Relaxed structures: Pnma YAlO3(100) on Pm-3m BaSnO3(110)

2 cells of YAlO3(100) on 3 of BaSnO3(110), with [010] along [1-11]; the film is strained by −2.3% and −2.9% in the plane and +2.4% along its normal. The learned potential PET-MAD placed the film on the substrate, for up to three pairs of terminations. DFT then relaxed up to 6 Å on each side of the interface, with the rest of the substrate held and the rest of the film rigid, and the same atoms of each slab alone.

The interface (28 Al, 21 Ba, 147 O, 21 Sn and 28 Y atoms), relaxed in r2SCAN+rVV10:
245
Lattice="4.1233 5.8312 0 -8.2465 5.8312 0 0 0 53.76" pbc="T T F"
O -6.184 4.471 7.362
O -2.061 4.47 7.362
O 2.063 4.471 7.362
Ba -4.122 5.684 8.371
Ba 0.001 5.684 8.371
Ba -4.122 11.515 8.371
O 0.001 2.621 8.514
O -4.122 8.452 8.514
O 0.001 8.452 8.514
Sn -2.06 2.974 8.612
Sn 2.063 2.974 8.612
Sn -2.06 8.805 8.612
O -6.185 7.136 9.81
O -2.061 7.136 9.81
O 2.062 7.136 9.81
O -2.065 4.23 10.183
O 2.058 4.23 10.183
O -2.065 10.061 10.183
O -0.001 0.017 11.442
Sn -6.185 5.826 11.446
O -4.124 5.848 11.442
Sn -2.062 5.826 11.446
O -0.001 5.848 11.442
Sn 2.061 5.826 11.446
Ba -0.002 2.889 11.492
Ba -4.126 8.72 11.492
Ba -0.003 8.72 11.492
O -2.062 1.458 12.915
O -6.185 4.373 12.915
O -2.062 4.373 12.915
O 2.062 4.373 12.915
O -6.185 7.289 12.915
O -2.062 7.289 12.915
Ba 0 0 14.372
O -4.123 2.916 14.372
Sn -2.062 2.916 14.372
O 0 2.916 14.372
Sn 2.062 2.916 14.372
Ba -4.123 5.831 14.372
Ba 0 5.831 14.372
O -4.123 8.747 14.372
Sn -2.062 8.747 14.372
O -2.062 1.458 15.83
O -6.185 4.373 15.83
O -2.062 4.373 15.83
O 2.062 4.373 15.83
O -6.185 7.289 15.83
O -2.062 7.289 15.83
O 0 0 17.288
Ba -4.123 2.916 17.288
Ba 0 2.916 17.288
Sn -6.185 5.831 17.288
O -4.123 5.831 17.288
Sn -2.062 5.831 17.288
O 0 5.831 17.288
Sn 2.062 5.831 17.288
Ba -4.123 8.747 17.288
O -2.062 1.458 18.746
O -6.185 4.373 18.746
O -2.062 4.373 18.746
O 2.062 4.373 18.746
O -6.185 7.289 18.746
O -2.062 7.289 18.746
Ba 0 0 20.204
O -4.123 2.916 20.204
Sn -2.062 2.916 20.204
O 0 2.916 20.204
Sn 2.062 2.916 20.204
Ba -4.123 5.831 20.204
Ba 0 5.831 20.204
O -4.123 8.747 20.204
Sn -2.062 8.747 20.204
O -2.062 1.458 21.661
O -6.185 4.373 21.661
O -2.062 4.373 21.661
O 2.062 4.373 21.661
O -6.185 7.289 21.661
O -2.062 7.289 21.661
O -4.122 5.832 23.037
Ba 0.034 2.91 23.126
O -8.208 5.841 23.081
Sn -6.146 5.838 23.123
Sn -2.09 5.84 23.117
O -0.027 5.832 23.081
Sn 2.063 5.822 23.092
Ba -0.032 8.736 23.099
Ba -4.118 8.756 23.11
O 1.978 4.332 24.466
O -2.193 7.279 24.548
O -1.94 1.398 24.597
O -6.034 4.425 24.6
O -2.156 4.412 24.718
O -6.099 7.307 24.748
O 0.016 8.304 25.75
O -4.058 9.102 25.748
Ba -8.168 5.919 25.831
Ba -0.012 5.699 25.871
Sn -2.111 2.852 26.014
O -0.029 2.854 26.015
Sn -2.07 8.727 26.025
Sn 2.18 3.094 26.145
Ba -4.212 5.888 26.124
O 2.02 4.78 27.266
O -5.296 3.893 27.534
O -2.556 7.368 27.49
O -2.566 2.779 27.993
O -5.302 8.245 28.003
O -0.944 5.379 28.214
O -7.165 5.819 28.18
Y -0.672 7.678 28.739
O -4.429 5.922 28.92
Al -5.863 4.739 29.045
Al -3.737 7.597 29.006
Y -4.832 10.494 28.987
O -0.204 2.95 29.08
Al 0.323 4.69 29.27
O 1.184 6.412 29.286
O -3.077 9.274 29.291
Al -1.634 1.905 29.36
Y -2.65 4.741 29.486
Y -6.751 7.503 29.543
O -4.729 3.574 30.203
O -2.305 6.987 30.215
O -0.641 0.682 30.334
O 1.754 4.099 30.331
O -2.326 2.694 30.812
O -6.442 5.511 30.799
O -4.753 7.95 30.752
O -0.608 5.044 30.855
Y -2.624 9.011 31.483
Y 1.462 6.123 31.593
O -3.065 4.976 31.745
O 1.096 2.009 31.819
Al -3.751 3.279 31.881
Al -7.846 6.147 31.922
Al -1.68 6.173 31.892
Al -5.789 9.063 31.907
O -0.31 7.403 32.007
O -4.419 10.281 32.003
Y -4.837 6.216 32.237
Y -0.675 3.287 32.265
O -1.021 0.942 33.018
O -5.147 3.876 32.989
O 1.405 4.365 33.02
O -2.726 7.291 32.992
O -2.72 2.921 33.503
O -1.019 5.331 33.515
O -6.854 5.825 33.526
O -5.138 8.239 33.515
Y -0.699 7.666 34.28
Y -4.822 10.581 34.28
O -0.299 3.009 34.5
O -4.422 5.925 34.5
Al -1.671 1.793 34.62
Al -5.794 4.708 34.62
Al 0.39 4.708 34.621
Al -3.733 7.623 34.621
O 1.08 6.407 34.739
O -3.043 9.322 34.739
Y -2.642 4.668 34.957
Y -6.765 7.583 34.957
O -0.62 0.672 35.727
O -4.743 3.587 35.727
O 1.801 4.091 35.727
O -2.323 7.006 35.727
O -2.323 2.633 36.228
O -0.62 5.043 36.228
O -6.447 5.549 36.228
O -4.743 7.959 36.228
Y 1.481 6.125 36.999
Y -2.642 9.04 36.999
O 1.081 2.033 37.216
O -3.042 4.949 37.216
Al -3.732 3.25 37.335
Al -7.856 6.166 37.335
Al -1.67 6.166 37.335
Al -5.794 9.082 37.335
O -0.298 7.382 37.455
O -4.422 10.298 37.455
Y -0.699 3.292 37.676
Y -4.823 6.207 37.676
O -1.018 0.952 38.445
O -5.141 3.867 38.445
O 1.402 4.372 38.445
O -2.721 7.288 38.445
O -2.722 2.915 38.945
O -1.017 5.325 38.944
O -6.845 5.83 38.945
O -5.14 8.241 38.944
Y -0.699 7.666 39.714
Y -4.822 10.581 39.714
O -0.299 3.009 39.934
O -4.422 5.925 39.934
Al -1.671 1.793 40.054
Al -5.794 4.708 40.054
Al 0.39 4.708 40.054
Al -3.733 7.623 40.054
O 1.08 6.407 40.173
O -3.043 9.322 40.173
Y -2.642 4.668 40.391
Y -6.765 7.583 40.391
O -0.62 0.672 41.161
O -4.743 3.587 41.161
O 1.801 4.091 41.161
O -2.323 7.006 41.161
O -2.326 2.64 41.656
O -0.626 5.042 41.656
O -6.449 5.556 41.656
O -4.749 7.958 41.656
Y 1.476 6.128 42.409
Y -2.647 9.044 42.409
O 1.085 2.03 42.678
O -3.038 4.946 42.678
Al -3.731 3.238 42.787
Al -7.855 6.154 42.787
Al -1.658 6.169 42.788
Al -5.782 9.085 42.788
O -0.297 7.381 42.909
O -4.42 10.297 42.909
Y -0.736 3.318 43.137
Y -4.859 6.234 43.137
O -1.016 0.98 43.827
O -5.139 3.896 43.827
O 1.374 4.362 43.826
O -2.749 7.278 43.826
O -2.707 2.886 44.403
O -0.985 5.32 44.401
O -6.83 5.801 44.403
O -5.108 8.235 44.401
Y -0.657 7.638 45.258
Y -4.78 10.554 45.258
Al -1.613 1.651 45.416
Al -5.736 4.567 45.416
Al 0.544 4.701 45.416
Al -3.579 7.616 45.416
O -0.516 3.163 45.596
O -4.639 6.079 45.596
O 1.083 6.406 45.737
O -3.04 9.322 45.737
Y -2.738 4.736 45.847
Y -6.861 7.652 45.847
O -0.397 0.733 46.421
O -4.521 3.649 46.421
O 1.816 3.862 46.42
O -2.307 6.778 46.42

The strained slab of Pnma YAlO3(100) alone (28 Al, 84 O and 28 Y atoms), relaxed in r2SCAN+rVV10:
140
Lattice="4.1233 5.8312 0 -8.2465 5.8312 0 0 0 32" pbc="T T F"
O -2.904 2.861 6.921
O -0.987 5.572 6.92
O -7.028 5.776 6.92
O -5.111 8.488 6.92
Y -0.571 7.618 7.469
Y -4.695 10.533 7.469
O -0.264 3.027 7.585
O -4.388 5.943 7.585
O 1.347 6.261 7.728
O -2.776 9.177 7.727
Al -1.69 1.952 7.918
Al 0.274 4.73 7.918
Al -5.813 4.867 7.918
Al -3.849 7.646 7.917
Y -2.648 4.713 8.072
Y -6.771 7.628 8.072
O -0.593 0.718 8.924
O -4.717 3.634 8.924
O 1.803 4.107 8.924
O -2.32 7.023 8.924
O -2.287 2.617 9.507
O -0.552 5.071 9.507
O -6.41 5.533 9.507
O -4.675 7.986 9.506
Y 1.557 6.112 10.189
Y -2.566 9.028 10.188
O 1.121 2.048 10.423
O -3.003 4.964 10.423
Al -3.693 3.278 10.548
Al -7.816 6.193 10.548
Al -1.643 6.176 10.547
Al -5.767 9.092 10.547
O -0.266 7.402 10.642
O -4.389 10.317 10.642
Y -0.656 3.304 10.931
Y -4.779 6.22 10.931
O -0.98 0.963 11.666
O -5.103 3.879 11.666
O 1.444 4.39 11.667
O -2.68 7.305 11.666
O -2.687 2.932 12.18
O -0.982 5.344 12.18
O -6.811 5.847 12.18
O -5.105 8.259 12.18
Y -0.659 7.68 12.941
Y -4.782 10.596 12.941
O -0.259 3.023 13.161
O -4.382 5.939 13.161
Al -1.631 1.807 13.281
Al -5.754 4.722 13.281
Al 0.431 4.722 13.282
Al -3.693 7.638 13.282
O 1.121 6.421 13.4
O -3.003 9.336 13.4
Y -2.602 4.682 13.618
Y -6.725 7.597 13.618
O -0.58 0.686 14.388
O -4.703 3.601 14.388
O 1.841 4.105 14.388
O -2.282 7.02 14.388
O -2.283 2.647 14.889
O -0.58 5.058 14.889
O -6.407 5.563 14.889
O -4.703 7.973 14.889
Y 1.521 6.139 15.66
Y -2.602 9.054 15.66
O 1.121 2.047 15.877
O -3.002 4.963 15.877
Al -3.692 3.264 15.996
Al -7.815 6.18 15.996
Al -1.63 6.18 15.996
Al -5.753 9.096 15.996
O -0.258 7.396 16.116
O -4.381 10.312 16.116
Y -0.659 3.306 16.337
Y -4.782 6.221 16.337
O -0.977 0.966 17.106
O -5.101 3.881 17.106
O 1.443 4.386 17.106
O -2.681 7.302 17.106
O -2.682 2.929 17.606
O -0.977 5.339 17.605
O -6.805 5.845 17.606
O -5.1 8.255 17.605
Y -0.659 7.68 18.375
Y -4.782 10.596 18.375
O -0.259 3.023 18.595
O -4.382 5.939 18.595
Al -1.631 1.807 18.715
Al -5.754 4.722 18.715
Al 0.431 4.722 18.715
Al -3.693 7.638 18.715
O 1.121 6.421 18.834
O -3.003 9.336 18.834
Y -2.602 4.682 19.052
Y -6.725 7.597 19.052
O -0.58 0.686 19.822
O -4.703 3.601 19.822
O 1.841 4.105 19.822
O -2.282 7.02 19.822
O -2.285 2.654 20.317
O -0.586 5.056 20.317
O -6.409 5.57 20.317
O -4.709 7.972 20.317
Y 1.516 6.142 21.07
Y -2.607 9.058 21.07
O 1.125 2.045 21.339
O -2.998 4.96 21.339
Al -3.691 3.252 21.448
Al -7.814 6.168 21.448
Al -1.618 6.183 21.449
Al -5.742 9.099 21.449
O -0.257 7.395 21.57
O -4.38 10.311 21.57
Y -0.696 3.332 21.798
Y -4.819 6.248 21.798
O -0.976 0.994 22.488
O -5.099 3.91 22.488
O 1.414 4.376 22.487
O -2.709 7.292 22.487
O -2.667 2.9 23.064
O -0.944 5.334 23.062
O -6.79 5.816 23.064
O -5.068 8.249 23.062
Y -0.617 7.652 23.919
Y -4.74 10.568 23.919
Al -1.573 1.665 24.077
Al -5.696 4.581 24.077
Al 0.584 4.715 24.077
Al -3.539 7.63 24.077
O -0.475 3.177 24.258
O -4.599 6.093 24.258
O 1.123 6.42 24.398
O -3 9.336 24.398
Y -2.698 4.75 24.508
Y -6.821 7.666 24.508
O -0.357 0.747 25.082
O -4.481 3.663 25.082
O 1.856 3.876 25.081
O -2.267 6.792 25.081
